Pb3SO4I2 (Amm2)

Pb3SO4I2 was built from Pb3TeO4I2 (Amm2; itself a constructed crystal) by replacing Te by S.

The geometry is from r2SCAN (our DFT code, 500 eV cutoff) under symmetry constraints. Values from the hybrid HSE06 (VASP) and PBEsol (our DFT code) follow a separate relaxation.

Computing times, on virtual CPUs of a shared AMD EPYC server
Method | k-points | One run
r2SCAN (our DFT code) | 5×5×5 | 75 s on 1 CPU
PBEsol (our DFT code) | 5×5×5 | 45 s on 1 CPU
HSE06 (VASP) | 3×3×3 | not given
One run is the wall time to compute the 10-atom cell from scratch, at fixed geometry with those k-points, plus any analysis of its bands, orbitals and charges, which differs between methods. Semilocal runs correct the energies, forces and stresses of HSE06 (VASP) for a coarse k-mesh, and a single run's time leaves them out.

A machine-learned potential finds that this structure, once disturbed, distorts and gains at least 191 meV per atom. Spin-orbit coupling is left out of the properties listed below, though the crystal holds I and Pb. The formation energy's elemental references include the I2 molecule and the S8 molecule. The HSE06 k-mesh is coarse, which can put its gap about 0.05 eV off.

The crystal is orthorhombic (Amm2). Its primitive cell in fractional coordinates:
a, b, c = 5.56, 7.535, 7.535 Å; α, β, γ = 43.68°, 90°, 90°
O 0.7109 0.3072 0.8887
O 0.2891 0.8887 0.3072
O 0.2891 0.3072 0.8887
O 0.7109 0.8887 0.3072
S 0.5 0.1362 0.1362
I 0 0.3449 0.3449
I 0.5 0.8306 0.8306
Pb 0 0.0026 0.0026
Pb 0 0.7005 0.7005
Pb 0.5 0.4977 0.4977

Pb has 4 I at 3.32 to 3.68 and 4 O at 2.40 to 2.70 Å; S has 4 O at 1.74 Å.

At 0 K, r2SCAN finds it unstable, with imaginary vibration at the zone centre (down to 157i cm⁻¹).

Property | r2SCAN | HSE06 | PBEsol
Band gap (eV) | 1.51 | 2.00 | 1.24
Formation energy (eV/atom) | −0.981 | −0.863 | −0.952
Volume per atom (Å³) | 21.80 | 21.90 | 20.98
Harmonic-mean electron mass (m_e) | 0.529 | 0.427 | n/a
Harmonic-mean hole mass (m_e) | n/a | n/a | 1.22
Long-wavelength refractive index | 2.51 | n/a | 2.72

In r2SCAN the gap is indirect; the valence edge is mainly O p and I p.